Relaxed structures from a DFT study of interstitial N at the coincidence interface of Pnma NiSi(010) with two sheets of graphene

They can include metastable forms and reference structures, such as a clean host or a free molecule. Learned potentials proposed many of the starting structures, and made any amorphous part.

A slab (C84NNi65Si65), relaxed in r2SCAN+rVV10 with the first 58 atoms held:
215
Lattice="5.0979 5.5565 0 -10.1958 11.1131 0 0 0 31.92" pbc="T T F"
C -0.594 2.065 9.863
C 0.781 2.507 9.867
C -1.647 3.036 9.866
C 1.106 3.917 9.866
C -1.322 4.446 9.875
C 2.48 4.359 9.868
C 0.053 4.889 9.871
C -3.749 4.976 9.891
C -2.375 5.417 9.891
C 2.805 5.77 9.868
C -4.802 5.947 9.9
C 4.179 6.213 9.862
C 0.378 6.3 9.873
C 1.752 6.742 9.866
C -2.049 6.828 9.9
C -0.675 7.27 9.892
C -4.477 7.357 9.908
C -3.103 7.799 9.903
C -6.905 7.886 9.902
C 2.077 8.152 9.867
C -5.531 8.328 9.909
C -0.35 8.68 9.893
C -7.959 8.858 9.888
C 1.024 9.122 9.882
C -2.778 9.209 9.908
C -5.206 9.739 9.904
C -1.403 9.651 9.904
C -3.831 10.181 9.909
C -7.634 10.268 9.876
C -6.26 10.71 9.884
C -1.078 11.061 9.904
C -8.687 11.239 9.863
C -3.506 11.59 9.909
C -2.132 12.033 9.91
C -5.935 12.12 9.878
C -8.362 12.648 9.864
C -4.56 12.562 9.895
C -6.988 13.09 9.866
C -4.235 13.972 9.882
C -6.663 14.5 9.867
C -5.289 14.943 9.87
C -4.963 16.354 9.863
Si -2.741 3.088 13.341
Si 2.358 3.109 13.333
Si -0.199 5.089 13.341
Si -2.754 8.647 13.346
Si -7.851 8.66 13.332
Si -5.306 10.656 13.338
Si -0.206 10.655 13.345
Si -5.287 16.213 13.329
Ni 0.627 1.664 13.402
Ni -1.927 6.532 13.411
Ni 3.173 6.527 13.409
Ni -4.482 7.213 13.417
Ni 0.625 7.204 13.419
Ni -7.029 12.102 13.413
Ni -1.935 12.096 13.412
Ni -4.481 12.772 13.406
C 0.426 1.059 6.506
C -0.628 2.032 6.506
C 2.125 2.911 6.506
C -0.302 3.44 6.507
C 1.072 3.884 6.506
C -2.73 3.97 6.513
C -1.356 4.413 6.511
C 3.824 4.763 6.506
C -3.783 4.943 6.519
C 1.397 5.293 6.507
C 2.771 5.736 6.506
C -1.031 5.822 6.514
C 0.343 6.266 6.511
C -3.458 6.351 6.521
C -2.084 6.795 6.519
C -5.886 6.88 6.524
C 3.096 7.145 6.507
C -4.512 7.324 6.524
C 0.669 7.674 6.513
C -6.939 7.853 6.522
C 2.043 8.118 6.511
C -1.759 8.203 6.521
C -0.385 8.647 6.519
C -4.186 8.732 6.524
C -2.812 9.176 6.525
C -6.614 9.261 6.52
C -5.24 9.705 6.523
C -0.06 10.055 6.521
C -7.668 10.235 6.515
C -2.487 10.585 6.525
C -1.113 11.028 6.524
C -4.915 11.114 6.52
C -7.342 11.643 6.512
C -3.541 11.558 6.523
C -5.968 12.087 6.515
C -8.396 12.616 6.508
C -3.215 12.966 6.52
C -5.643 13.495 6.512
C -4.269 13.939 6.515
C -6.697 14.468 6.508
C -3.944 15.347 6.512
C -4.997 16.32 6.508
Si -0.931 2.234 14.946
Si -3.486 5.945 14.946
Si -6.041 7.804 14.945
Si -0.936 7.796 14.945
Si -3.49 11.513 14.947
Si -6.034 13.362 14.947
Ni 0.728 3.765 14.958
Ni -1.824 4.419 14.962
Ni 3.281 4.429 14.96
Si 1.615 5.947 14.953
Ni -4.377 9.328 14.954
Ni 0.727 9.319 14.953
Ni -6.927 9.989 14.954
Ni -1.829 9.981 14.957
Si -8.587 11.52 14.952
Ni -4.371 14.889 14.956
Ni 0.643 1.666 16.648
Si -2.777 3.158 16.61
Si 2.323 3.176 16.616
Si -0.221 5.017 16.617
Ni -1.903 6.526 16.634
Ni 3.195 6.532 16.643
Ni -4.457 7.212 16.637
Ni 0.641 7.208 16.642
Si -7.873 8.734 16.612
Si -2.774 8.714 16.604
Si -5.328 10.589 16.605
Si -0.226 10.576 16.607
Ni -7.002 12.099 16.644
Ni -1.903 12.093 16.635
Ni -4.455 12.781 16.639
Si -5.317 16.144 16.616
Si -0.957 2.249 18.299
Ni 0.729 3.758 18.305
Ni -1.823 4.427 18.28
Ni 3.281 4.444 18.291
Si -3.507 5.927 18.278
Si 1.591 5.942 18.298
Si -6.057 7.821 18.279
Si -0.963 7.795 18.294
Ni -4.365 9.319 18.274
Ni 0.725 9.304 18.288
Ni -6.915 10.002 18.289
Ni -1.822 9.985 18.277
Si -8.599 11.512 18.301
Si -3.501 11.5 18.277
Si -6.052 13.381 18.287
Ni -4.363 14.887 18.295
Ni -4.463 7.204 19.926
Si -2.783 8.707 19.935
Si -5.306 10.601 19.939
Si -0.235 10.574 19.943
Ni -6.993 12.109 19.948
Ni -1.907 12.1 19.924
Ni -4.451 12.787 19.927
Ni 0.643 1.665 19.963
Si -2.777 3.159 19.952
Si 2.344 3.171 19.959
Si -0.25 5.023 19.956
Ni -1.929 6.523 19.955
Ni 3.186 6.536 19.958
Ni 0.627 7.205 19.956
Si -7.862 8.736 19.956
Si -5.321 16.154 19.962
Ni 0.725 3.738 21.573
Ni -1.861 4.416 21.635
Ni 3.274 4.45 21.631
Si -3.541 5.94 21.638
Si 1.603 5.959 21.634
Si -6.016 7.833 21.584
Si -0.988 7.779 21.647
Ni -4.358 9.33 21.612
Ni 0.712 9.282 21.59
Ni -6.896 10.029 21.598
Ni -1.854 9.978 21.579
Si -8.576 11.533 21.643
Si -3.502 11.541 21.621
Si -6.018 13.364 21.637
Ni -4.361 14.9 21.604
Si -0.983 2.247 21.652
Si -0.216 4.993 23.224
Si -0.338 10.547 23.18
Ni -1.908 12.171 23.165
Ni 0.643 1.653 23.3
Si 2.31 3.172 23.289
Ni -1.958 6.495 23.277
Ni 3.166 6.603 23.343
Ni 0.596 7.2 23.255
Si -2.786 8.671 23.256
Si -7.842 8.756 23.27
Si -5.276 10.624 23.265
Ni -6.974 12.135 23.321
Ni -4.423 12.821 23.266
Si -5.336 16.173 23.285
Si -2.893 3.26 23.428
Ni -4.473 7.164 23.366
Ni 0.773 3.752 24.822
Ni 3.277 4.509 24.794
Ni 0.354 9.233 24.84
Ni -6.879 10.027 24.828
Ni -4.311 14.902 24.805
Si -0.996 2.407 24.895
Ni -1.691 4.595 24.926
Ni -4.183 9.432 24.871
Si -8.616 11.453 24.932
Si -3.628 5.656 24.971
Si 1.543 5.889 24.965
Si -6.022 8.01 24.974
Si -6.133 13.596 24.981
Si -3.071 11.582 25.137
Si -0.656 6.698 25.289
Ni -0.802 11.391 25.267
Ni -5.213 11.68 25.313
Si -1.917 9.42 25.542
N -0.91 8.17 26.084

A slab (C84NNi65Si65), relaxed in r2SCAN+rVV10 with the first 58 atoms held:
215
Lattice="5.0979 5.5565 0 -10.1958 11.1131 0 0 0 31.92" pbc="T T F"
C -0.594 2.065 9.863
C 0.781 2.507 9.867
C -1.647 3.036 9.866
C 1.106 3.917 9.866
C -1.322 4.446 9.875
C 2.48 4.359 9.868
C 0.053 4.889 9.871
C -3.749 4.976 9.891
C -2.375 5.417 9.891
C 2.805 5.77 9.868
C -4.802 5.947 9.9
C 4.179 6.213 9.862
C 0.378 6.3 9.873
C 1.752 6.742 9.866
C -2.049 6.828 9.9
C -0.675 7.27 9.892
C -4.477 7.357 9.908
C -3.103 7.799 9.903
C -6.905 7.886 9.902
C 2.077 8.152 9.867
C -5.531 8.328 9.909
C -0.35 8.68 9.893
C -7.959 8.858 9.888
C 1.024 9.122 9.882
C -2.778 9.209 9.908
C -5.206 9.739 9.904
C -1.403 9.651 9.904
C -3.831 10.181 9.909
C -7.634 10.268 9.876
C -6.26 10.71 9.884
C -1.078 11.061 9.904
C -8.687 11.239 9.863
C -3.506 11.59 9.909
C -2.132 12.033 9.91
C -5.935 12.12 9.878
C -8.362 12.648 9.864
C -4.56 12.562 9.895
C -6.988 13.09 9.866
C -4.235 13.972 9.882
C -6.663 14.5 9.867
C -5.289 14.943 9.87
C -4.963 16.354 9.863
Si -2.741 3.088 13.341
Si 2.358 3.109 13.333
Si -0.199 5.089 13.341
Si -2.754 8.647 13.346
Si -7.851 8.66 13.332
Si -5.306 10.656 13.338
Si -0.206 10.655 13.345
Si -5.287 16.213 13.329
Ni 0.627 1.664 13.402
Ni -1.927 6.532 13.411
Ni 3.173 6.527 13.409
Ni -4.482 7.213 13.417
Ni 0.625 7.204 13.419
Ni -7.029 12.102 13.413
Ni -1.935 12.096 13.412
Ni -4.481 12.772 13.406
N -5.047 13.13 4.951
C -5.627 13.667 6.15
C -4.47 12.597 6.153
C -7.913 8.934 6.444
C -8.983 9.922 6.439
C -6.213 10.786 6.443
C -4.848 11.193 6.444
C -7.283 11.774 6.439
C -3.106 13.092 6.445
C -6.992 13.172 6.437
C -5.25 15.072 6.436
C 0.487 1.189 6.521
C 0.805 2.595 6.542
C 2.176 3.034 6.523
C 2.511 4.451 6.526
C 3.89 4.905 6.521
C 0.087 4.974 6.55
C 1.465 5.416 6.543
C 4.212 6.31 6.541
C 1.787 6.83 6.549
C -5.487 8.406 6.535
C -6.542 9.38 6.487
C -3.793 10.247 6.536
C -2.413 10.701 6.541
C -8.654 11.328 6.479
C -2.078 12.117 6.537
C -1.615 3.126 6.551
C -0.243 3.568 6.551
C -2.665 4.095 6.553
C -2.335 5.5 6.556
C -0.963 5.944 6.553
C -4.758 6.027 6.564
C -3.385 6.469 6.562
C -5.806 7 6.556
C 3.158 7.276 6.55
C -0.639 7.354 6.556
C 0.736 7.797 6.552
C -3.061 7.876 6.565
C -1.689 8.322 6.56
C -4.115 8.842 6.556
C 1.06 9.208 6.556
C -1.367 9.736 6.556
C 0.01 10.177 6.56
Si -0.929 2.232 14.947
Si -3.486 5.944 14.945
Si -6.044 7.806 14.944
Si -0.935 7.795 14.945
Si -3.491 11.515 14.947
Si -6.035 13.361 14.948
Ni 0.73 3.763 14.956
Ni -1.822 4.418 14.961
Ni 3.283 4.428 14.96
Si 1.618 5.945 14.951
Ni -4.379 9.329 14.953
Ni 0.728 9.318 14.953
Ni -6.929 9.99 14.955
Ni -1.83 9.982 14.955
Si -8.587 11.522 14.952
Ni -4.372 14.89 14.955
Ni 0.647 1.666 16.65
Si -2.769 3.155 16.609
Si 2.327 3.178 16.619
Si -0.218 5.013 16.616
Ni -1.902 6.523 16.631
Ni 3.2 6.529 16.646
Ni -4.461 7.213 16.634
Ni 0.646 7.206 16.639
Si -7.878 8.737 16.613
Si -2.778 8.713 16.599
Si -5.331 10.593 16.604
Si -0.229 10.579 16.602
Ni -7.003 12.102 16.648
Ni -1.907 12.096 16.635
Ni -4.458 12.784 16.641
Si -5.314 16.142 16.619
Si -0.947 2.244 18.304
Ni 0.737 3.753 18.305
Ni -1.82 4.422 18.281
Ni 3.288 4.441 18.302
Si -3.511 5.921 18.27
Si 1.599 5.936 18.295
Si -6.062 7.825 18.277
Si -0.961 7.799 18.279
Ni -4.371 9.322 18.27
Ni 0.728 9.302 18.276
Ni -6.919 10.007 18.29
Ni -1.827 9.986 18.267
Si -8.6 11.518 18.311
Si -3.507 11.503 18.279
Si -6.053 13.379 18.297
Ni -4.364 14.889 18.302
Si -2.776 3.155 19.947
Ni -1.926 6.514 19.923
Ni -4.468 7.202 19.918
Ni 0.633 7.204 19.938
Si -2.788 8.698 19.915
Si -5.313 10.601 19.941
Si -0.238 10.572 19.93
Ni -1.912 12.101 19.918
Ni -4.452 12.789 19.937
Ni 0.648 1.664 19.984
Si 2.341 3.181 19.98
Si -0.235 5.018 19.955
Ni 3.196 6.535 19.966
Si -7.866 8.744 19.964
Ni -6.995 12.114 19.968
Si -5.316 16.147 19.982
Ni -1.859 9.97 21.549
Ni 0.728 3.749 21.605
Ni -1.85 4.424 21.608
Si -3.546 5.929 21.614
Si 1.604 5.965 21.627
Si -6.026 7.831 21.577
Si -0.994 7.774 21.601
Ni -4.361 9.326 21.598
Ni 0.708 9.282 21.585
Ni -6.892 10.025 21.615
Si -3.497 11.536 21.622
Ni -4.359 14.898 21.634
Si -0.974 2.245 21.666
Ni 3.275 4.455 21.659
Si -8.575 11.529 21.669
Si -6.012 13.364 21.659
Si -0.227 5.041 23.235
Ni -1.975 6.501 23.245
Ni 0.599 7.229 23.229
Si -2.78 8.665 23.24
Si -0.38 10.499 23.186
Ni -1.9 12.158 23.174
Ni 0.645 1.647 23.335
Si 2.316 3.157 23.31
Ni -4.481 7.149 23.328
Si -7.826 8.737 23.29
Si -5.261 10.594 23.283
Ni -6.954 12.119 23.335
Ni -4.405 12.8 23.283
Si -5.341 16.171 23.326
Si -2.844 3.255 23.376
Ni 3.155 6.615 23.368
Ni 0.755 3.781 24.804
Ni 3.237 4.52 24.806
Ni 0.43 9.203 24.794
Ni -4.295 14.888 24.818
Si -0.994 2.424 24.91
Ni -1.724 4.613 24.893
Si -3.631 5.711 24.936
Ni -4.19 9.377 24.877
Ni -6.847 9.981 24.856
Si -8.573 11.423 24.935
Si 1.467 5.922 24.994
Si -6.007 7.938 25.009
Si -6.117 13.6 24.983
Si -3.062 11.465 25.097
Si -0.736 6.992 25.201
Ni -0.797 11.303 25.295
Ni -5.206 11.665 25.323
Si -1.832 9.233 25.433

A slab (C84Ni65Si65), relaxed in r2SCAN+rVV10 with the first 58 atoms held:
214
Lattice="5.0979 5.5565 0 -10.1958 11.1131 0 0 0 31.92" pbc="T T F"
C -0.594 2.065 9.863
C 0.781 2.507 9.867
C -1.647 3.036 9.866
C 1.106 3.917 9.866
C -1.322 4.446 9.875
C 2.48 4.359 9.868
C 0.053 4.889 9.871
C -3.749 4.976 9.891
C -2.375 5.417 9.891
C 2.805 5.77 9.868
C -4.802 5.947 9.9
C 4.179 6.213 9.862
C 0.378 6.3 9.873
C 1.752 6.742 9.866
C -2.049 6.828 9.9
C -0.675 7.27 9.892
C -4.477 7.357 9.908
C -3.103 7.799 9.903
C -6.905 7.886 9.902
C 2.077 8.152 9.867
C -5.531 8.328 9.909
C -0.35 8.68 9.893
C -7.959 8.858 9.888
C 1.024 9.122 9.882
C -2.778 9.209 9.908
C -5.206 9.739 9.904
C -1.403 9.651 9.904
C -3.831 10.181 9.909
C -7.634 10.268 9.876
C -6.26 10.71 9.884
C -1.078 11.061 9.904
C -8.687 11.239 9.863
C -3.506 11.59 9.909
C -2.132 12.033 9.91
C -5.935 12.12 9.878
C -8.362 12.648 9.864
C -4.56 12.562 9.895
C -6.988 13.09 9.866
C -4.235 13.972 9.882
C -6.663 14.5 9.867
C -5.289 14.943 9.87
C -4.963 16.354 9.863
Si -2.741 3.088 13.341
Si 2.358 3.109 13.333
Si -0.199 5.089 13.341
Si -2.754 8.647 13.346
Si -7.851 8.66 13.332
Si -5.306 10.656 13.338
Si -0.206 10.655 13.345
Si -5.287 16.213 13.329
Ni 0.627 1.664 13.402
Ni -1.927 6.532 13.411
Ni 3.173 6.527 13.409
Ni -4.482 7.213 13.417
Ni 0.625 7.204 13.419
Ni -7.029 12.102 13.413
Ni -1.935 12.096 13.412
Ni -4.481 12.772 13.406
C 0.496 1.151 6.506
C 0.821 2.559 6.506
C 2.195 3.003 6.506
C -1.606 3.089 6.51
C -0.232 3.533 6.508
C -2.66 4.062 6.514
C 2.521 4.412 6.506
C 0.093 4.941 6.51
C 3.895 4.855 6.506
C 1.467 5.385 6.508
C -2.334 5.47 6.518
C -0.96 5.914 6.515
C -4.762 5.999 6.524
C 4.22 6.264 6.506
C -3.388 6.443 6.522
C 1.792 6.793 6.51
C -5.816 6.972 6.525
C 3.166 7.237 6.507
C -0.635 7.322 6.518
C 0.739 7.766 6.514
C -3.063 7.851 6.524
C -1.689 8.295 6.522
C -5.49 8.381 6.524
C -4.116 8.825 6.525
C -7.918 8.91 6.517
C 1.064 9.174 6.517
C -6.544 9.354 6.52
C -1.363 9.704 6.524
C -8.971 9.883 6.511
C 0.011 10.147 6.522
C -3.791 10.233 6.524
C -2.417 10.677 6.525
C -6.219 10.762 6.517
C -4.845 11.206 6.52
C -8.646 11.291 6.509
C -7.272 11.735 6.511
C -2.092 12.085 6.524
C -4.519 12.614 6.518
C -6.947 13.143 6.509
C -3.145 13.058 6.52
C -5.573 13.587 6.512
C -5.248 14.995 6.51
Si -0.929 2.232 14.947
Si -3.485 5.944 14.945
Si -6.044 7.806 14.945
Si -0.936 7.795 14.945
Si -3.491 11.514 14.947
Si -6.035 13.361 14.949
Ni 0.73 3.763 14.956
Ni -1.822 4.418 14.961
Ni 3.283 4.428 14.961
Si 1.618 5.945 14.952
Ni -4.379 9.329 14.954
Ni 0.728 9.318 14.954
Ni -6.929 9.989 14.956
Ni -1.83 9.982 14.956
Si -8.587 11.522 14.952
Ni -4.372 14.89 14.956
Ni 0.647 1.665 16.65
Si -2.769 3.154 16.61
Si 2.327 3.178 16.619
Si -0.218 5.013 16.616
Ni -1.902 6.523 16.632
Ni 3.2 6.529 16.646
Ni -4.461 7.213 16.634
Ni 0.646 7.206 16.639
Si -7.878 8.737 16.613
Si -2.778 8.713 16.599
Si -5.331 10.593 16.605
Si -0.229 10.579 16.602
Ni -7.003 12.102 16.648
Ni -1.907 12.095 16.636
Ni -4.458 12.783 16.641
Si -5.314 16.142 16.62
Si -0.947 2.244 18.304
Ni 0.736 3.753 18.306
Ni -1.82 4.422 18.282
Ni 3.288 4.441 18.303
Si -3.511 5.921 18.27
Si 1.6 5.936 18.296
Si -6.062 7.825 18.278
Si -0.961 7.799 18.279
Ni -4.372 9.322 18.271
Ni 0.728 9.302 18.276
Ni -6.919 10.007 18.29
Ni -1.827 9.986 18.268
Si -8.6 11.517 18.311
Si -3.507 11.503 18.28
Si -6.053 13.379 18.298
Ni -4.364 14.889 18.302
Si -2.776 3.155 19.947
Ni -1.926 6.514 19.924
Ni -4.468 7.202 19.919
Ni 0.633 7.204 19.939
Si -2.788 8.698 19.915
Si -5.313 10.601 19.942
Si -0.238 10.572 19.93
Ni -1.912 12.1 19.918
Ni -4.452 12.789 19.937
Ni 0.648 1.664 19.984
Si 2.341 3.18 19.98
Si -0.235 5.018 19.955
Ni 3.196 6.535 19.967
Si -7.866 8.743 19.964
Ni -6.996 12.114 19.968
Si -5.316 16.147 19.983
Ni -1.859 9.97 21.55
Ni 0.728 3.749 21.605
Ni -1.85 4.423 21.608
Si -3.545 5.928 21.615
Si 1.604 5.965 21.627
Si -6.026 7.831 21.577
Si -0.994 7.774 21.601
Ni -4.361 9.325 21.598
Ni 0.708 9.281 21.585
Ni -6.892 10.025 21.616
Si -3.497 11.536 21.623
Ni -4.359 14.898 21.634
Si -0.974 2.245 21.667
Ni 3.275 4.455 21.66
Si -8.575 11.529 21.669
Si -6.012 13.363 21.659
Si -0.227 5.041 23.235
Ni -1.975 6.5 23.246
Ni 0.599 7.229 23.229
Si -2.78 8.664 23.24
Si -0.38 10.498 23.186
Ni -1.9 12.157 23.174
Ni 0.645 1.646 23.335
Si 2.316 3.157 23.31
Ni -4.481 7.149 23.328
Si -7.826 8.737 23.29
Si -5.261 10.593 23.283
Ni -6.954 12.119 23.335
Ni -4.405 12.799 23.283
Si -5.341 16.171 23.326
Si -2.844 3.255 23.377
Ni 3.155 6.615 23.368
Ni 0.755 3.78 24.804
Ni 3.237 4.52 24.806
Ni 0.43 9.203 24.794
Ni -4.295 14.887 24.818
Si -0.994 2.424 24.91
Ni -1.724 4.612 24.894
Si -3.631 5.711 24.936
Ni -4.19 9.377 24.877
Ni -6.847 9.98 24.856
Si -8.573 11.422 24.936
Si 1.467 5.921 24.995
Si -6.007 7.938 25.009
Si -6.118 13.6 24.983
Si -3.062 11.464 25.097
Si -0.736 6.992 25.202
Ni -0.797 11.302 25.295
Ni -5.206 11.665 25.323
Si -1.832 9.233 25.433

A slab (C84NNi65Si65), relaxed in r2SCAN+rVV10 with the first 58 atoms held:
215
Lattice="5.0979 5.5565 0 -10.1958 11.1131 0 0 0 31.92" pbc="T T F"
C -0.594 2.065 9.863
C 0.781 2.507 9.867
C -1.647 3.036 9.866
C 1.106 3.917 9.866
C -1.322 4.446 9.875
C 2.48 4.359 9.868
C 0.053 4.889 9.871
C -3.749 4.976 9.891
C -2.375 5.417 9.891
C 2.805 5.77 9.868
C -4.802 5.947 9.9
C 4.179 6.213 9.862
C 0.378 6.3 9.873
C 1.752 6.742 9.866
C -2.049 6.828 9.9
C -0.675 7.27 9.892
C -4.477 7.357 9.908
C -3.103 7.799 9.903
C -6.905 7.886 9.902
C 2.077 8.152 9.867
C -5.531 8.328 9.909
C -0.35 8.68 9.893
C -7.959 8.858 9.888
C 1.024 9.122 9.882
C -2.778 9.209 9.908
C -5.206 9.739 9.904
C -1.403 9.651 9.904
C -3.831 10.181 9.909
C -7.634 10.268 9.876
C -6.26 10.71 9.884
C -1.078 11.061 9.904
C -8.687 11.239 9.863
C -3.506 11.59 9.909
C -2.132 12.033 9.91
C -5.935 12.12 9.878
C -8.362 12.648 9.864
C -4.56 12.562 9.895
C -6.988 13.09 9.866
C -4.235 13.972 9.882
C -6.663 14.5 9.867
C -5.289 14.943 9.87
C -4.963 16.354 9.863
Si -2.741 3.088 13.341
Si 2.358 3.109 13.333
Si -0.199 5.089 13.341
Si -2.754 8.647 13.346
Si -7.851 8.66 13.332
Si -5.306 10.656 13.338
Si -0.206 10.655 13.345
Si -5.287 16.213 13.329
Ni 0.627 1.664 13.402
Ni -1.927 6.532 13.411
Ni 3.173 6.527 13.409
Ni -4.482 7.213 13.417
Ni 0.625 7.204 13.419
Ni -7.029 12.102 13.413
Ni -1.935 12.096 13.412
Ni -4.481 12.772 13.406
N -1.253 5.057 4.978
C -1.434 4.276 6.166
C -1.072 5.833 6.17
C 0.376 0.985 6.543
C -0.673 1.954 6.528
C 2.066 2.844 6.516
C -0.337 3.341 6.451
C 1.01 3.809 6.465
C -2.825 3.888 6.462
C 3.77 4.697 6.53
C -3.844 4.867 6.479
C 1.339 5.239 6.469
C 2.716 5.675 6.516
C 0.32 6.22 6.46
C -3.516 6.298 6.481
C -5.949 6.817 6.546
C -2.169 6.766 6.463
C 3.04 7.074 6.523
C -4.572 7.262 6.534
C 0.613 7.614 6.544
C 1.98 8.05 6.541
C -1.833 8.153 6.543
C -0.447 8.589 6.534
C -6.674 9.199 6.549
C -0.123 9.988 6.53
C -7.725 10.168 6.545
C -1.178 10.966 6.548
C -7.398 11.577 6.54
C -6.027 12.021 6.543
C -8.451 12.547 6.533
C -5.702 13.432 6.541
C -4.328 13.873 6.545
C -6.753 14.402 6.53
C -4.001 15.279 6.544
C -5.053 16.248 6.543
C -6.999 7.787 6.551
C -4.25 8.672 6.551
C -2.881 9.121 6.562
C -5.303 9.643 6.552
C -2.55 10.528 6.561
C -4.976 11.051 6.551
C -3.602 11.497 6.556
C -3.275 12.903 6.55
Si -0.929 2.232 14.947
Si -3.485 5.944 14.944
Si -6.044 7.806 14.944
Si -0.935 7.795 14.944
Si -3.491 11.515 14.947
Si -6.035 13.361 14.948
Ni 0.731 3.763 14.955
Ni -1.822 4.418 14.961
Ni 3.283 4.428 14.96
Si 1.618 5.945 14.951
Ni -4.379 9.329 14.953
Ni 0.728 9.318 14.953
Ni -6.929 9.99 14.955
Ni -1.83 9.982 14.955
Si -8.587 11.522 14.952
Ni -4.372 14.89 14.955
Ni 0.647 1.666 16.649
Si -2.769 3.155 16.609
Si 2.327 3.178 16.618
Si -0.218 5.013 16.615
Ni -1.902 6.523 16.631
Ni 3.2 6.529 16.646
Ni -4.461 7.213 16.634
Ni 0.647 7.206 16.639
Si -7.877 8.737 16.613
Si -2.777 8.713 16.599
Si -5.33 10.593 16.604
Si -0.229 10.579 16.601
Ni -7.003 12.102 16.648
Ni -1.907 12.096 16.635
Ni -4.458 12.784 16.641
Si -5.314 16.142 16.619
Si -0.947 2.244 18.304
Ni 0.737 3.753 18.305
Ni -1.819 4.423 18.281
Ni 3.288 4.441 18.302
Si -3.511 5.921 18.269
Si 1.6 5.936 18.295
Si -6.062 7.825 18.277
Si -0.96 7.799 18.278
Ni -4.371 9.322 18.27
Ni 0.728 9.302 18.275
Ni -6.919 10.007 18.289
Ni -1.827 9.986 18.267
Si -8.6 11.518 18.311
Si -3.507 11.503 18.279
Si -6.053 13.379 18.297
Ni -4.364 14.889 18.301
Si -2.776 3.155 19.947
Ni -1.926 6.514 19.923
Ni -4.467 7.202 19.918
Ni 0.633 7.204 19.938
Si -2.788 8.698 19.914
Si -5.313 10.602 19.941
Si -0.238 10.572 19.93
Ni -1.911 12.101 19.918
Ni -4.452 12.789 19.936
Ni 0.649 1.664 19.984
Si 2.341 3.181 19.979
Si -0.234 5.019 19.954
Ni 3.196 6.535 19.966
Si -7.866 8.744 19.963
Ni -6.995 12.114 19.967
Si -5.316 16.147 19.982
Ni -1.859 9.971 21.549
Ni 0.728 3.749 21.605
Ni -1.85 4.424 21.608
Si -3.545 5.929 21.614
Si 1.604 5.965 21.627
Si -6.026 7.831 21.576
Si -0.994 7.774 21.6
Ni -4.36 9.326 21.597
Ni 0.708 9.282 21.584
Ni -6.892 10.026 21.615
Si -3.496 11.536 21.622
Ni -4.358 14.898 21.633
Si -0.974 2.245 21.666
Ni 3.275 4.455 21.659
Si -8.575 11.529 21.669
Si -6.012 13.364 21.658
Si -0.227 5.041 23.235
Ni -1.975 6.501 23.245
Ni 0.6 7.229 23.228
Si -2.78 8.665 23.239
Si -0.38 10.499 23.185
Ni -1.9 12.158 23.174
Ni 0.645 1.647 23.334
Si 2.316 3.157 23.309
Ni -4.481 7.15 23.328
Si -7.825 8.737 23.289
Si -5.26 10.594 23.283
Ni -6.954 12.119 23.334
Ni -4.405 12.8 23.282
Si -5.341 16.171 23.326
Si -2.844 3.255 23.375
Ni 3.155 6.615 23.367
Ni 0.755 3.781 24.803
Ni 3.237 4.52 24.805
Ni 0.431 9.204 24.793
Ni -4.295 14.888 24.817
Si -0.994 2.424 24.91
Ni -1.724 4.612 24.893
Si -3.631 5.712 24.935
Ni -4.19 9.377 24.876
Ni -6.847 9.981 24.855
Si -8.573 11.422 24.935
Si 1.467 5.922 24.994
Si -6.007 7.939 25.008
Si -6.117 13.601 24.982
Si -3.062 11.465 25.096
Si -0.736 6.993 25.201
Ni -0.796 11.303 25.294
Ni -5.205 11.665 25.323
Si -1.832 9.234 25.432
